Relaxed crystal structures

Mn2SbTe (P-6m2), relaxed in r2SCAN:
{"group": "P-6m2", "cell": {"a": 4.022, "c": 6.69}, "sites": [["Mn", "2g", 0, 0, 0.2473], ["Sb", "1c", "1/3", "2/3", 0], ["Te", "1f", "2/3", "1/3", 0.5]]}

Mn2SbTe (I-42d), relaxed in r2SCAN:
{"group": "I-42d", "cell": {"a": 6.374, "c": 12.214}, "sites": [["Sb", "4a", 0, 0, 0], ["Te", "4b", 0, 0, 0.5], ["Mn", "8d", 0.2452, 0.25, 0.125]]}

LiMn2Si (F-43m), relaxed in r2SCAN:
{"group": "F-43m", "cell": {"a": 5.873}, "sites": [["Mn", "4a", 0, 0, 0], ["Mn", "4c", 0.25, 0.25, 0.25], ["Li", "4b", 0.5, 0.5, 0.5], ["Si", "4d", 0.75, 0.75, 0.75]]}

Mn2AsTe (I-42d), relaxed in r2SCAN:
{"group": "I-42d", "cell": {"a": 6.082, "c": 11.879}, "sites": [["As", "4a", 0, 0, 0], ["Te", "4b", 0, 0, 0.5], ["Mn", "8d", 0.2158, 0.25, 0.125]]}

LiMn2As (P-4m2), relaxed in r2SCAN:
{"group": "P-4m2", "cell": {"a": 3.753, "c": 8.459}, "sites": [["Li", "2g", 0, 0.5, 0.2439], ["Mn", "1a", 0, 0, 0], ["Mn", "1c", 0.5, 0.5, 0.5], ["Mn", "2g", 0, 0.5, 0.7548], ["As", "1b", 0.5, 0.5, 0], ["As", "1d", 0, 0, 0.5]]}

Mn2GeTe (Ima2), relaxed in r2SCAN:
{"group": "Ima2", "cell": {"a": 4.475, "b": 11.057, "c": 7.378}, "sites": [["Mn", "4b", 0.25, 0.1204, 0], ["Mn", "4b", 0.25, 0.7288, 0.0449], ["Ge", "4b", 0.25, 0.5784, 0.317], ["Te", "4b", 0.25, 0.1458, 0.3629]]}

Mn2AsTe (Pna21), relaxed in r2SCAN:
{"group": "Pna2_1", "cell": {"a": 7.298, "b": 8.499, "c": 7.088}, "sites": [["As", "4a", 0.0743, 0.1284, 0], ["Te", "4a", 0.4121, 0.1241, 0.4988], ["Mn", "4a", 0.398, 0.1384, 0.8863], ["Mn", "4a", 0.0657, 0.1085, 0.3512]]}
